Relaxed point defects in CdAlBO4 (Pnma)

Each is one defect in a periodic cell, named by the atoms that it adds and removes. Nearby atoms may have rearranged, and its site needn't be the most stable one. Unless it was free, the lattice is the bulk crystal's, which may come from another functional.

One B vacancy (Al16B15Cd16O64, net moment 1 μB), relaxed in r2SCAN+rVV10:
111
Lattice="0 5.8675 -8.7311 0 0 17.4622 10.7865 0 0" pbc="T T T"
O 6.862 5.543 -7.701
O 1.415 5.593 -7.597
Cd 8.363 4.417 -6.421
O 0.717 4.387 -5.55
O 6.141 4.381 -5.361
Cd 2.969 4.392 -4.501
Al 0.006 5.866 -4.373
B 6.208 4.399 -3.944
O 10.228 4.395 -3.367
O 6.849 3.203 -3.319
O 6.804 5.604 -3.304
O 1.448 3.197 -3.233
O 4.837 4.388 -3.168
O 1.44 5.586 -3.222
B 0.831 4.392 -2.601
Al 5.387 2.884 -2.219
Cd 8.402 4.376 -2.086
Al 5.504 5.69 -2.021
B 9.941 1.474 -1.756
O 5.965 1.474 -1.174
O 0.75 4.388 -1.176
O 3.95 2.675 -1.065
O 9.333 2.663 -1.12
O 0.549 1.463 -0.999
O 6.153 4.364 -0.972
B 4.569 1.49 -0.402
Cd 2.996 4.391 -0.095
Al 0.004 2.919 0.021
Al 0.02 5.858 -0.014
Cd 7.81 1.443 0.203
B 6.242 4.381 0.457
O 4.645 1.524 1.008
O 6.912 3.244 1.034
O 10.25 4.402 1.007
O 6.822 5.619 1.032
O 1.475 5.59 1.131
O 10.05 1.47 1.183
O 1.465 3.188 1.166
O 4.854 4.345 1.216
B 0.844 4.397 1.768
Cd 2.455 1.423 2.096
Al 5.516 2.84 2.233
Al 5.394 5.833 2.184
Al 5.423 0.033 2.263
Cd 8.393 4.396 2.303
B 9.973 1.469 2.61
O 6.3 1.433 2.921
O 3.827 0.081 3.108
O 9.363 0.269 3.224
O 9.364 2.673 3.226
O 0.752 4.422 3.193
O 0.58 1.472 3.372
O 3.948 2.729 3.425
O 6.148 4.396 3.371
Cd 2.927 4.5 4.292
Al 0.002 2.94 4.362
Cd 7.783 1.466 4.456
O 4.092 1.894 4.536
B 6.215 4.403 4.789
O 6.798 3.196 5.423
O 10.209 4.413 5.36
O 6.849 5.597 5.411
O 10.049 1.466 5.537
O 1.433 3.242 5.507
O 1.412 5.632 5.532
O 4.825 4.432 5.564
B 0.799 4.418 6.139
Cd 2.39 1.481 6.338
Al 5.475 3.092 6.679
Cd 8.386 4.409 6.66
B 9.962 1.46 6.955
O 5.925 1.464 7.426
O 3.943 0.265 7.575
O 9.344 0.259 7.583
O 3.937 2.664 7.597
O 9.333 2.654 7.579
O 0.717 4.403 7.556
O 0.567 1.465 7.715
O 6.16 4.414 7.737
B 4.528 1.463 8.237
Al 10.785 2.931 8.72
Cd 2.987 4.419 8.664
Al 10.768 5.863 8.734
Cd 7.829 1.457 8.845
B 6.227 4.39 9.175
O 4.616 1.445 9.656
O 10.207 4.384 9.727
O 6.841 3.157 9.762
O 10.057 1.458 9.897
O 1.445 3.203 9.861
O 4.866 4.379 9.887
B 0.807 4.399 10.49
Cd 2.414 1.476 10.786
Al 5.397 2.935 10.907
B 9.96 1.469 11.32
O 9.334 0.274 11.945
O 5.952 1.451 11.89
O 9.334 2.662 11.94
O 3.952 0.261 12.039
O 3.954 2.641 12.041
O 0.557 1.468 12.09
B 4.578 1.459 12.654
Al 10.767 0.018 13.101
Al -0.001 2.942 13.08
Cd 7.812 1.469 13.2
O 4.669 1.459 14.086
O 10.023 1.476 14.276
Cd 2.401 1.483 15.2
Al 5.394 0.041 15.27
O 9.322 0.276 16.328
O 3.954 0.282 16.433
